Relaxed point defects in BaAgSmSrO5 (Pmc21)

Each is one defect in a periodic cell, named by the atoms that it adds and removes. Nearby atoms may have rearranged, and its site needn't be the most stable one. Unless it was free, the lattice is the bulk crystal's, which may come from another functional.

Sm in place of one Sr atom (Ag22Ba22O110Sm23Sr21, charge +1), relaxed in r2SCAN:
198
Lattice="5.9557 13.6238 0 0 -6.8119 13.5525 11.9113 -6.8119 -6.7763" pbc="T T T"
Sm 14.889 0.506 -5.597
Sr 8.929 -2.883 -4.561
Sr 14.89 3.924 -4.572
O 13.399 -0.8 -4.407
O 10.489 -0.636 -4.312
O 13.351 6.156 -4.335
O 16.43 6.157 -4.334
Ag 11.914 -8.438 -3.397
O 8.94 -5.249 -3.389
Ba 11.887 -5.084 -3.395
Ag 11.926 -1.652 -3.416
O 14.881 1.505 -3.41
O 8.934 1.56 -3.385
Ba 11.882 1.744 -3.402
Ag 11.914 5.18 -3.399
Ba 11.911 8.547 -3.411
O 13.392 -2.618 -2.532
O 4.529 -2.533 -2.4
O 7.382 -2.536 -2.401
O 10.499 -2.526 -2.385
O 7.381 4.269 -2.411
O 10.488 4.261 -2.408
O 13.339 4.255 -2.413
O 16.445 4.252 -2.418
Sm 8.929 -0.508 -2.208
Sm 14.888 -0.529 -2.209
Sm 8.935 6.3 -2.215
Sm 14.887 6.293 -2.213
Sr 8.929 -3.932 -1.179
Sr 8.932 2.887 -1.174
Sr 14.889 2.87 -1.186
Sr 8.934 9.692 -1.179
O 10.476 -6.168 -0.951
O 13.351 -6.146 -0.973
O 13.335 0.627 -0.962
O 16.437 0.629 -0.965
O 7.388 7.459 -0.954
O 4.499 0.667 -0.92
O 7.367 0.66 -0.929
O 10.463 0.652 -0.945
O 10.472 7.454 -0.945
O 13.348 7.454 -0.949
Ba 11.903 -8.562 -0.028
Ag 11.912 -5.193 -0.011
Ba 5.961 -1.741 -0.019
Ba 11.887 -1.743 -0.015
O 2.976 -1.564 0.005
O 8.928 -1.559 -0.004
O 14.89 -1.585 -0.034
Ag 5.939 1.648 0.011
Ag 11.91 1.613 -0.011
Ba 5.979 5.069 -0.033
Ba 11.914 5.064 -0.024
O 8.924 5.245 0.003
O 14.891 5.238 -0.01
Ag 5.949 8.42 -0.005
Ag 11.91 8.429 -0.01
Ba 5.953 11.882 -0.02
O 2.985 5.129 0.106
O 4.529 -4.279 0.983
O 7.382 -4.277 0.978
O 10.486 -4.279 0.982
O 13.336 -4.281 0.986
O 7.378 2.548 0.993
O 10.492 2.538 0.986
O 13.345 2.519 0.976
O 16.432 2.522 0.974
O 1.444 2.602 1.012
O 4.51 2.6 1.013
O 4.527 9.331 0.994
O 7.375 9.348 0.976
Sm 8.931 -6.31 1.171
Sm 2.977 0.498 1.165
Sm 8.932 0.511 1.183
Sm 14.891 0.497 1.175
Sm 8.933 7.317 1.175
Sr 2.978 -2.89 2.21
Sr 8.929 -2.889 2.209
Sr 14.89 -2.892 2.21
Sm 2.976 3.9 2.169
Sr 8.939 3.927 2.214
Sr 14.888 3.919 2.204
O 7.393 -7.469 2.438
O 10.476 -7.469 2.433
O 13.352 -7.466 2.439
O 7.391 -0.654 2.44
O 10.48 -0.66 2.43
O 13.355 -0.665 2.434
O 16.43 -0.668 2.429
O 4.466 6.029 2.385
O 10.47 6.159 2.443
O 1.443 -0.625 2.463
O 4.51 -0.625 2.46
O 7.377 6.17 2.461
O 2.976 1.671 3.316
Ba 11.902 -11.886 3.361
Ag 11.913 -8.438 3.377
O 8.935 -5.256 3.383
Ba 5.958 -5.074 3.362
Ba 11.896 -5.075 3.363
Ag 5.95 -1.62 3.381
Ag 11.915 -1.63 3.378
O 14.899 1.549 3.388
O 8.935 1.559 3.385
Ba 5.976 1.732 3.38
Ba 11.915 1.735 3.366
Ag 5.939 5.157 3.359
Ag 11.91 5.184 3.379
O 8.922 8.375 3.384
Ba 5.984 8.551 3.371
O 4.472 4.188 4.238
O 10.485 -9.358 4.363
O 1.43 -2.542 4.367
O 4.52 -2.53 4.371
O 7.374 -2.545 4.368
O 10.487 -2.543 4.37
O 13.341 -2.541 4.376
O 7.364 4.273 4.383
O 10.483 4.271 4.373
O 13.337 4.268 4.37
Sm 8.932 -7.326 4.559
Sm 2.976 -0.508 4.565
Sm 8.937 -0.517 4.564
Sm 14.894 -0.516 4.569
Sm 8.934 6.3 4.565
Sr 2.98 -3.93 5.596
Sr 8.933 -3.934 5.595
Sr 14.891 -3.934 5.601
Sr 2.977 2.876 5.609
Sr 8.937 2.878 5.597
Sr 14.889 2.883 5.599
O 4.517 -6.164 5.827
O 7.395 -6.17 5.831
O 10.48 -6.166 5.82
O 7.392 0.646 5.825
O 10.479 0.644 5.826
O 13.358 0.646 5.832
O 4.515 0.666 5.802
O 16.455 0.658 5.848
O 7.395 7.458 5.828
O 13.366 -6.207 5.864
Ba 11.884 -8.556 6.742
Ag 11.926 -11.976 6.787
O 8.946 -8.376 6.781
Ag 5.957 -5.193 6.766
Ag 11.919 -5.205 6.771
Ba 5.962 -1.746 6.75
Ba 11.908 -1.745 6.753
O 2.973 -1.554 6.759
O 8.934 -1.568 6.771
O 14.903 -1.566 6.774
Ag 5.955 1.619 6.764
Ag 11.916 1.618 6.767
Ba 5.982 5.067 6.76
Ba 11.912 5.066 6.753
O 8.925 5.243 6.775
Ag 5.953 8.425 6.761
O 10.488 -11.075 7.768
O 1.417 -4.275 7.756
O 4.53 -4.274 7.755
O 7.383 -4.28 7.76
O 10.491 -4.28 7.753
O 13.34 -4.291 7.768
O 4.531 2.531 7.762
O 7.38 2.532 7.76
O 10.487 2.533 7.756
O 13.34 2.536 7.761
Sm 2.978 -6.307 7.95
Sm 8.937 0.505 7.95
Sm 8.933 -6.306 7.951
Sm 2.977 0.505 7.952
Sm 14.89 0.509 7.957
Sr 2.975 -2.887 8.977
Sr 8.933 -2.886 8.982
Sr 8.938 3.922 8.987
O 4.518 -7.463 9.22
O 7.397 -7.463 9.22
O 4.515 -0.654 9.214
O 7.392 -0.654 9.212
O 10.475 -0.653 9.22
O 7.39 6.154 9.211
Ba 5.96 -5.069 10.138
Ba 5.969 1.736 10.139
Ag 5.956 -8.435 10.157
O 2.972 -5.256 10.16
Ag 5.954 -1.625 10.153
O 2.979 1.544 10.177
O 8.933 1.56 10.162
Ag 5.956 5.182 10.155
O 1.43 -2.529 11.154
O 4.525 -2.531 11.151
O 4.533 4.267 11.152
O 7.385 4.28 11.153
Sm 2.978 -7.325 11.339
Sm 2.978 -0.511 11.329
Sr 2.978 -3.94 12.349
O 1.454 -6.147 12.635
O 4.504 0.606 12.638

Sr in place of one Sm atom (Ag22Ba22O110Sm21Sr23, charge -1), relaxed in r2SCAN:
198
Lattice="5.9557 13.6238 0 0 -6.8119 13.5525 11.9113 -6.8119 -6.7763" pbc="T T T"
Sm 14.889 0.51 -5.593
Sr 8.933 -2.886 -4.568
Sr 14.888 3.936 -4.584
O 13.29 -0.708 -4.464
O 10.461 -0.641 -4.326
O 16.426 6.149 -4.341
O 13.344 6.16 -4.34
O 14.886 1.645 -3.492
Ag 11.908 -8.446 -3.398
O 8.928 -5.254 -3.392
Ba 11.926 -5.083 -3.411
Ag 11.892 -1.654 -3.424
O 8.916 1.563 -3.391
Ba 11.95 1.712 -3.411
Ag 11.912 5.181 -3.398
Ba 11.914 8.543 -3.409
O 13.261 -2.693 -2.467
O 4.531 -2.548 -2.407
O 7.38 -2.546 -2.405
O 10.465 -2.529 -2.4
O 7.39 4.265 -2.412
O 10.488 4.267 -2.402
O 13.338 4.272 -2.401
O 16.438 4.272 -2.397
Sr 14.886 -0.569 -2.253
Sm 8.941 -0.508 -2.209
Sm 8.937 6.294 -2.211
Sm 14.888 6.292 -2.213
Sr 8.935 -3.932 -1.178
Sr 14.886 2.846 -1.199
Sr 8.936 2.881 -1.175
Sr 8.935 9.689 -1.181
O 10.472 -6.168 -0.952
O 4.52 0.636 -0.951
O 7.398 7.454 -0.953
O 10.478 7.46 -0.951
O 13.349 -6.174 -0.946
O 7.39 0.647 -0.947
O 10.465 0.654 -0.938
O 13.328 0.662 -0.892
O 16.447 0.665 -0.9
O 13.351 7.456 -0.946
Ba 11.908 -8.564 -0.021
Ag 11.91 -5.198 -0.01
Ba 5.955 -1.748 -0.02
Ba 11.949 -1.734 -0.043
O 2.976 -1.574 -0.007
O 8.918 -1.566 0.002
Ag 5.95 1.617 -0.01
Ag 11.893 1.635 0.013
Ba 5.938 5.068 -0.028
Ba 11.916 5.06 -0.025
O 2.979 5.228 -0.041
O 14.888 5.246 -0.004
O 8.936 5.25 0
Ag 5.961 8.433 -0.02
Ag 11.914 8.431 -0.008
Ba 5.952 11.874 -0.024
O 14.892 -1.633 0.096
O 4.533 -4.275 0.983
O 7.384 -4.279 0.986
O 10.485 -4.283 0.983
O 13.335 -4.293 0.991
O 1.433 2.526 0.979
O 4.518 2.525 0.979
O 7.372 2.536 0.985
O 10.46 2.551 0.996
O 13.32 2.557 0.995
O 16.454 2.554 0.992
O 7.384 9.343 0.981
O 4.54 9.367 0.957
Sm 8.936 -6.309 1.174
Sm 2.976 0.498 1.173
Sm 8.934 0.509 1.179
Sm 14.888 0.482 1.151
Sm 8.933 7.319 1.178
Sr 2.973 -2.895 2.211
Sr 8.94 -2.887 2.206
Sr 14.889 -2.906 2.231
Sr 2.977 3.927 2.208
Sr 8.925 3.928 2.213
Sr 14.889 3.918 2.203
O 4.576 6.108 2.317
O 7.394 -7.468 2.438
O 10.477 -7.465 2.439
O 13.35 -7.471 2.438
O 1.435 -0.672 2.43
O 4.518 -0.67 2.432
O 7.396 -0.666 2.438
O 10.472 -0.652 2.442
O 10.479 6.157 2.437
O 13.345 -0.642 2.458
O 16.432 -0.639 2.463
O 7.405 6.177 2.456
Ba 11.905 -11.887 3.362
Ag 11.911 -8.446 3.374
O 8.935 -5.256 3.386
Ba 5.957 -5.078 3.367
Ba 11.914 -5.081 3.362
Ag 5.956 -1.633 3.379
Ag 11.908 -1.63 3.378
O 2.975 1.525 3.378
O 8.927 1.556 3.393
O 14.885 1.563 3.388
Ba 5.937 1.732 3.365
Ba 11.915 1.734 3.367
Ag 5.974 5.16 3.355
Ag 11.913 5.182 3.378
O 8.954 8.376 3.387
Ba 5.911 8.526 3.364
O 4.605 4.12 4.307
O 10.481 -9.36 4.364
O 1.421 -2.546 4.376
O 4.531 -2.548 4.374
O 7.381 -2.545 4.375
O 10.482 -2.548 4.368
O 13.331 -2.545 4.375
O 7.399 4.285 4.381
O 10.488 4.268 4.373
O 13.336 4.266 4.373
Sm 8.934 -7.333 4.562
Sm 2.976 -0.522 4.564
Sm 8.936 -0.515 4.562
Sm 14.886 -0.507 4.555
Sm 8.931 6.302 4.566
Sr 2.974 -3.934 5.599
Sr 8.935 -3.935 5.595
Sr 14.888 -3.935 5.593
Sr 2.978 2.888 5.594
Sr 8.934 2.881 5.6
Sr 14.89 2.881 5.599
O 4.522 -6.166 5.829
O 7.394 -6.166 5.824
O 10.471 -6.172 5.824
O 13.346 -6.164 5.815
O 4.519 0.638 5.828
O 7.394 0.639 5.828
O 10.474 0.644 5.833
O 16.427 0.649 5.828
O 13.348 0.65 5.83
O 7.4 7.463 5.836
Ba 11.931 -8.555 6.746
Ba 11.917 -1.746 6.748
Ba 5.915 5.076 6.734
Ag 11.912 -12.006 6.765
O 8.928 -8.379 6.775
Ag 5.959 -5.192 6.766
Ag 11.907 -5.192 6.757
Ba 5.956 -1.747 6.757
O 2.984 -1.572 6.776
O 8.935 -1.569 6.775
O 14.885 -1.556 6.764
Ag 5.957 1.614 6.766
Ag 11.911 1.622 6.769
Ba 11.911 5.066 6.751
O 8.95 5.246 6.779
Ag 5.971 8.445 6.786
O 13.326 -4.256 7.733
O 10.488 -11.088 7.76
O 1.448 -4.264 7.771
O 4.536 -4.278 7.76
O 7.383 -4.274 7.757
O 10.484 -4.28 7.757
O 4.533 2.519 7.767
O 7.383 2.528 7.758
O 10.485 2.534 7.764
O 13.336 2.538 7.762
Sm 2.979 0.503 7.948
Sm 2.974 -6.305 7.952
Sm 8.935 -6.305 7.953
Sm 8.934 0.503 7.951
Sm 14.89 0.507 7.951
Sr 2.986 -2.889 8.988
Sr 8.939 -2.893 8.988
Sr 8.927 3.925 8.982
O 4.519 -7.468 9.215
O 7.39 -7.466 9.215
O 4.524 -0.657 9.215
O 7.396 -0.654 9.217
O 10.475 -0.658 9.214
O 7.394 6.157 9.217
Ba 5.957 -5.075 10.142
Ba 5.955 1.733 10.138
Ag 5.955 -8.442 10.154
O 2.985 -5.261 10.166
Ag 5.961 -1.633 10.152
O 2.98 1.549 10.162
O 8.938 1.555 10.162
Ag 5.958 5.181 10.156
O 1.423 -2.557 11.139
O 4.537 -2.555 11.141
O 7.384 4.262 11.144
O 4.534 4.267 11.153
Sm 2.977 -7.331 11.336
Sm 2.978 -0.523 11.34
Sr 2.978 -3.94 12.37
O 1.433 -6.174 12.601
O 4.523 0.649 12.59
